Relaxed crystal structures

RbAlTe2 (C2/c), relaxed in r2SCAN+rVV10:
{"group": "C2/c", "cell": {"a": 11.865, "b": 11.865, "c": 17.057, "beta": 99.99}, "sites": [["Rb", "8f", 0.4641, 0.1867, 0.1071], ["Rb", "8f", 0.2157, 0.0622, 0.612], ["Al", "8f", 0.3978, 0.1893, 0.8356], ["Al", "8f", 0.1448, 0.0637, 0.3354], ["Te", "4e", 0, 0.9281, 0.25], ["Te", "4e", 0, 0.446, 0.25], ["Te", "8f", 0.2056, 0.4373, 0.071], ["Te", "8f", 0.259, 0.1874, 0.2501], ["Te", "8f", 0.4547, 0.3132, 0.5683]]}

RbAlTe2 (C2/c), relaxed in r2SCAN+rVV10:
{"group": "C2/c", "cell": {"a": 8.27, "b": 12.498, "c": 6.524, "beta": 116.84}, "sites": [["Rb", "4e", 0, 0.368, 0.25], ["Al", "4e", 0, 0.9953, 0.25], ["Te", "8f", 0.1966, 0.1166, 0.1206]]}

CsAlTe2 (C2/m), relaxed in r2SCAN+rVV10:
{"group": "C2/m", "cell": {"a": 14.314, "b": 6.377, "c": 7.996, "beta": 119.79}, "sites": [["Cs", "4i", 0.675, 0, 0.6263], ["Al", "4g", 0, 0.2483, 0], ["Te", "4i", 0.0256, 0, 0.2809], ["Te", "4i", 0.665, 0, 0.105]]}

Cs2BeSiTe4 (C2), relaxed in r2SCAN+rVV10:
{"group": "C2", "cell": {"a": 7.805, "b": 13.162, "c": 6.428, "beta": 114.62}, "sites": [["Cs", "2a", 0, 0.364, 0], ["Cs", "2b", 0, 0.6319, 0.5], ["Be", "2a", 0, 0.9962, 0], ["Si", "2b", 0, -0.0001, 0.5], ["Te", "4c", 0.1805, 0.1065, 0.8465], ["Te", "4c", 0.8223, 0.8883, 0.6581]]}

CsRbAl2Te4 (C2/c), relaxed in r2SCAN+rVV10:
{"group": "C2/c", "cell": {"a": 11.9, "b": 11.9, "c": 17.515, "beta": 99.72}, "sites": [["Cs", "8f", 0.4649, 0.1855, 0.104], ["Rb", "8f", 0.2166, 0.0648, 0.6118], ["Al", "8f", 0.399, 0.1904, 0.835], ["Al", "8f", 0.1443, 0.0635, 0.3321], ["Te", "4e", 0, 0.9285, 0.25], ["Te", "4e", 0, 0.4431, 0.25], ["Te", "8f", 0.2068, 0.4386, 0.0758], ["Te", "8f", 0.2568, 0.1864, 0.2479], ["Te", "8f", 0.4525, 0.3141, 0.5723]]}
